Relaxed structures from a DFT study of the etch step (*N)3Si(NH2) + H2O(g) → (*N)2Si(NH2)(OH) + *NH (H2O breaking the Si-N back bond) on β-Si3N4(10-10) with 4.5 NH2 and 4.5 NH per nm²

They can include metastable forms, forms that only their symmetry keeps from distorting, and reference structures, such as a clean host or a free molecule. Many lattices were held, and may come from another functional. Learned potentials proposed many of the starting structures, and made any amorphous part.

A slab (32 H, 54 N, 1 O and 36 Si atoms), relaxed in r2SCAN+rVV10 with the first 48 atoms held:
123
Lattice="11.5584 0 0 -1.5723 11.451 0 0 0 25" pbc="T T F"
H 10.956 0.417 6
H 8.768 2.326 6
H 6.58 4.234 6
H 4.391 6.142 6
H 2.203 8.051 6
H 0.014 9.96 6
H 4.838 0.961 7.159
H 2.649 2.87 7.159
H 0.461 4.778 7.159
H 9.831 6.686 7.159
H 7.642 8.595 7.159
H 5.454 10.504 7.159
Si 10.872 0.317 7.477
Si 8.683 2.225 7.477
Si 6.495 4.134 7.477
Si 4.306 6.042 7.477
Si 2.118 7.951 7.477
Si -0.071 9.859 7.477
N 5.232 0.477 7.956
N 9.247 0.663 7.975
N 3.044 2.386 7.956
N 7.058 2.571 7.975
N 0.855 4.294 7.956
N 4.87 4.48 7.975
N 10.225 6.203 7.956
N 2.681 6.388 7.975
N 8.037 8.111 7.956
N 0.493 8.297 7.975
N 5.848 10.02 7.956
N 9.863 10.205 7.975
N 0.355 1.511 8.179
N 9.725 3.42 8.179
N 7.536 5.328 8.179
N 5.348 7.237 8.179
N 3.159 9.145 8.179
N 0.971 11.054 8.179
Si 1.998 1.186 8.629
Si -0.19 3.095 8.629
Si 9.18 5.004 8.629
Si 6.991 6.912 8.629
Si 4.802 8.82 8.629
Si 2.614 10.729 8.629
Si 6.138 1.516 8.997
Si 3.95 3.425 8.997
Si 1.761 5.333 8.997
Si -0.427 7.242 8.997
Si 8.943 9.15 8.997
Si 6.754 11.059 8.997
N 7.265 0.615 9.93
N 5.069 2.513 9.938
N 2.877 4.417 9.943
N 0.686 6.312 9.93
N 10.039 8.227 9.932
N 7.871 10.146 9.94
N 2.108 1.243 10.367
N -0.068 3.165 10.368
N 9.299 5.081 10.368
N 7.102 6.991 10.369
N 4.913 8.898 10.371
N 2.751 10.827 10.367
Si 3.273 0.388 11.326
Si 1.068 2.262 11.328
Si 10.431 4.168 11.321
Si 8.231 6.078 11.321
Si 6.047 7.995 11.331
Si 3.891 9.931 11.326
Si 7.418 0.774 11.647
Si 5.223 2.683 11.654
Si 3.022 4.584 11.662
Si 0.816 6.451 11.652
Si 10.162 8.358 11.655
Si 8.028 10.299 11.657
H 0.847 8.736 11.759
N 9.054 0.43 12.113
N 6.864 2.352 12.103
N 4.659 4.257 12.131
N 2.467 6.177 12.11
N 0.219 7.997 12.071
N 9.676 9.965 12.115
N 4.195 1.477 12.265
N 1.972 3.371 12.291
N -0.227 5.257 12.307
N 9.125 7.165 12.315
N 6.982 9.084 12.3
N 4.844 10.996 12.294
N 0.212 1.227 12.438
N 9.564 3.145 12.424
N 7.354 5.064 12.421
N 5.15 6.992 12.434
N 3.039 8.985 12.523
N 0.902 10.852 12.531
Si 10.125 1.556 12.875
Si 7.922 3.481 12.87
Si 5.715 5.407 12.88
Si 3.496 7.346 12.885
Si -0.782 11.08 12.873
H 5.35 10.443 12.982
H 9.498 6.72 13.145
H 7.351 8.626 13.126
H 2.227 3.008 13.201
H 0.12 4.82 13.152
H 4.178 1.302 13.265
Si 1.999 9.93 13.588
H 3.783 11.351 14.251
N 10.03 1.243 14.572
N 7.828 3.185 14.572
N 5.622 5.126 14.585
N 3.351 7.042 14.584
N -0.894 10.739 14.579
N 2.886 11.022 14.588
O 1.185 9.002 14.653
H 0.257 9.331 14.747
H 9.115 1.481 14.949
H 6.912 3.429 14.944
H 2.407 7.209 14.924
H 9.709 10.833 14.916
H 4.705 5.38 14.95
H 10.734 1.714 15.13
H 8.528 3.676 15.118
H 6.318 5.633 15.122
H 3.974 7.604 15.156
H -0.318 11.352 15.151
H 2.932 10.759 15.563
